Relaxed structures: P31c Si3N4(10-10) on R-3m TlBiS2(01-12)

3 cells of Si3N4(10-10) on 4 of TlBiS2(01-12), with [1-210] along [01-1-1]; the film is strained by −0.3% and −2.6% in the plane and +0.9% along its normal. The learned potential PET-MAD placed the film on the substrate, for up to three pairs of terminations. DFT then relaxed up to 6 Å on each side of the interface, with the rest of the substrate held and the rest of the film rigid, and the same atoms of each slab alone.

The strained slab of P31c Si3N4(10-10) alone (144 N and 108 Si atoms), relaxed in r2SCAN+rVV10:
252
Lattice="0 7.7228 0 -16.402 0 0 0 0 33.6" pbc="T T F"
N -15.203 7.502 6.497
N -9.736 7.503 6.497
N -4.269 7.503 6.497
N -15.855 2.568 6.647
N -10.388 2.569 6.647
N -4.921 2.569 6.648
N -11.66 5.224 7.09
N -6.193 5.224 7.09
N -0.726 5.223 7.09
Si -15.044 1.283 7.189
Si -9.577 1.284 7.188
Si -4.109 1.284 7.189
Si -16.187 6.582 7.385
Si -10.72 6.582 7.385
Si -5.253 6.582 7.385
Si -16.107 3.814 7.692
Si -10.639 3.814 7.691
Si -5.172 3.814 7.692
Si -12.981 4.847 8.349
Si -7.513 4.847 8.349
Si -2.046 4.847 8.349
N -14.541 4.059 8.591
N -9.074 4.06 8.591
N -3.606 4.059 8.591
N -14.207 1.282 8.735
N -8.74 1.282 8.734
N -3.273 1.282 8.735
N -11.873 3.658 8.91
N -6.406 3.658 8.91
N -0.938 3.657 8.91
N -15.892 6.818 9.052
N -10.425 6.818 9.051
N -4.957 6.818 9.052
N -13.088 6.325 9.271
N -7.621 6.325 9.271
N -2.154 6.325 9.271
Si -14.362 7.457 9.536
Si -8.895 7.457 9.536
Si -3.427 7.457 9.536
Si -14.343 2.701 9.789
Si -8.876 2.701 9.789
Si -3.408 2.702 9.789
Si -11.633 6.49 10.201
Si -6.166 6.49 10.201
Si -0.699 6.49 10.201
Si -11.626 3.521 10.561
Si -6.159 3.521 10.561
Si -0.691 3.521 10.561
N -15.788 2.449 10.781
N -10.321 2.45 10.781
N -4.853 2.45 10.781
N -13.163 2.924 11.077
N -7.696 2.925 11.077
N -2.229 2.924 11.077
N -14.561 0.076 11.222
N -9.094 0.075 11.222
N -3.627 0.076 11.223
N -11.326 5.117 11.173
N -5.859 5.117 11.173
N -0.392 5.117 11.173
N -11.838 0.051 11.316
N -6.371 0.051 11.316
N -0.903 0.051 11.316
Si -15.933 0.998 11.701
Si -10.466 0.998 11.701
Si -4.998 0.998 11.701
Si -13.246 7.689 12.297
Si -7.779 7.689 12.297
Si -2.312 7.689 12.297
Si -13.28 2.894 12.818
Si -7.813 2.894 12.818
Si -2.346 2.894 12.818
Si -11.644 5.352 12.84
Si -6.177 5.352 12.84
Si -0.709 5.352 12.84
N -13.15 6.165 13.102
N -7.683 6.165 13.102
N -2.215 6.165 13.102
N -16.012 1.272 13.416
N -13.278 1.272 13.413
N -10.545 1.272 13.416
N -7.81 1.272 13.413
N -5.077 1.272 13.416
N -2.343 1.272 13.413
N -14.624 3.728 13.445
N -11.89 3.729 13.385
N -9.157 3.728 13.445
N -6.423 3.729 13.385
N -3.69 3.728 13.445
N -0.956 3.729 13.385
N -15.884 6.164 13.729
N -10.417 6.164 13.729
N -4.949 6.164 13.729
Si -16.015 2.894 14.012
Si -10.548 2.894 14.012
Si -5.08 2.894 14.012
Si -14.377 5.351 13.99
Si -8.91 5.351 13.99
Si -3.442 5.351 13.99
Si -16.015 7.681 14.539
Si -10.547 7.681 14.539
Si -5.08 7.681 14.539
Si -13.277 0.976 15.121
Si -7.81 0.976 15.121
Si -2.343 0.976 15.121
N -14.63 0.038 15.554
N -9.162 0.038 15.554
N -3.695 0.038 15.554
N -11.893 0.065 15.578
N -6.426 0.065 15.578
N -0.959 0.065 15.578
N -15.893 2.966 15.738
N -10.426 2.966 15.738
N -4.959 2.966 15.738
N -14.038 5.141 15.672
N -8.57 5.141 15.672
N -3.103 5.141 15.672
N -13.152 2.424 16.055
N -7.685 2.424 16.055
N -2.218 2.424 16.055
Si -14.387 3.586 16.33
Si -8.919 3.586 16.33
Si -3.452 3.586 16.33
Si -14.386 6.482 16.702
Si -8.918 6.482 16.702
Si -3.451 6.482 16.702
Si -11.651 2.619 16.895
Si -6.184 2.619 16.895
Si -0.717 2.619 16.895
Si -11.654 7.447 17.264
Si -6.187 7.447 17.264
Si -0.719 7.447 17.264
N -15.888 6.285 17.541
N -10.42 6.285 17.541
N -4.953 6.285 17.541
N -11.304 1.279 17.925
N -5.836 1.279 17.925
N -0.369 1.279 17.925
N -13.159 6.828 17.859
N -7.692 6.828 17.859
N -2.225 6.828 17.859
N -14.625 3.929 18.016
N -11.895 3.897 18.044
N -9.158 3.929 18.016
N -6.428 3.897 18.044
N -3.69 3.929 18.016
N -0.96 3.897 18.044
Si -16.011 4.837 18.475
Si -10.543 4.837 18.475
Si -5.076 4.837 18.475
Si -13.281 3.819 19.058
Si -7.814 3.819 19.058
Si -2.346 3.819 19.058
Si -11.644 1.491 19.607
Si -6.177 1.491 19.607
Si -0.709 1.491 19.607
Si -13.28 6.756 19.585
Si -7.813 6.756 19.585
Si -2.346 6.756 19.585
N -13.15 2.304 19.869
N -7.683 2.304 19.869
N -2.215 2.304 19.869
N -16.012 5.133 20.183
N -13.278 5.133 20.18
N -10.545 5.133 20.183
N -7.81 5.133 20.18
N -5.077 5.133 20.183
N -2.343 5.133 20.18
N -14.624 7.589 20.212
N -11.89 7.59 20.152
N -9.157 7.589 20.212
N -6.423 7.59 20.152
N -3.69 7.589 20.212
N -0.956 7.59 20.152
N -15.884 2.303 20.496
N -10.417 2.303 20.496
N -4.949 2.303 20.496
Si -14.377 1.49 20.757
Si -8.91 1.49 20.757
Si -3.442 1.49 20.757
Si -16.015 6.756 20.779
Si -10.548 6.756 20.779
Si -5.08 6.756 20.779
Si -16.015 3.82 21.306
Si -10.547 3.82 21.306
Si -5.08 3.82 21.306
Si -13.225 4.861 21.894
Si -7.758 4.861 21.894
Si -2.29 4.861 21.894
N -14.598 3.913 22.276
N -9.131 3.913 22.276
N -3.663 3.913 22.276
N -14.058 1.258 22.423
N -8.59 1.258 22.423
N -3.123 1.258 22.423
N -11.859 3.931 22.372
N -6.391 3.931 22.372
N -0.924 3.931 22.372
N -15.908 6.791 22.517
N -10.441 6.791 22.517
N -4.973 6.791 22.517
N -13.07 6.31 22.81
N -7.603 6.31 22.81
N -2.135 6.31 22.81
Si -14.371 7.385 23.034
Si -8.904 7.385 23.034
Si -3.436 7.385 23.034
Si -14.388 2.632 23.389
Si -8.921 2.632 23.389
Si -3.453 2.632 23.389
Si -11.625 6.564 23.804
Si -6.158 6.564 23.804
Si -0.69 6.564 23.804
Si -11.649 3.594 24.06
Si -6.182 3.594 24.06
Si -0.715 3.594 24.06
N -15.845 2.455 24.307
N -10.378 2.455 24.307
N -4.91 2.455 24.307
N -13.186 2.968 24.54
N -7.718 2.968 24.54
N -2.251 2.968 24.54
N -14.62 7.527 24.683
N -9.152 7.527 24.683
N -3.685 7.527 24.683
N -11.482 5.144 24.851
N -6.014 5.144 24.851
N -0.547 5.144 24.851
N -11.828 0.199 24.999
N -6.361 0.199 24.999
N -0.893 0.199 24.999
Si -15.734 0.985 25.235
Si -10.267 0.985 25.235
Si -4.8 0.985 25.235
Si -13.389 7.675 25.904
Si -7.921 7.675 25.904
Si -2.454 7.675 25.904
Si -13.468 2.721 26.206
Si -8 2.721 26.206
Si -2.533 2.721 26.206
Si -12.305 5.137 26.408
Si -6.837 5.137 26.408
Si -1.37 5.137 26.408
N -14.414 1.366 26.51
N -8.946 1.366 26.51
N -3.479 1.366 26.51
N -13.153 6.41 26.928
N -7.686 6.41 26.928
N -2.219 6.41 26.928
N -12.465 3.623 27.094
N -6.998 3.623 27.094
N -1.53 3.623 27.094
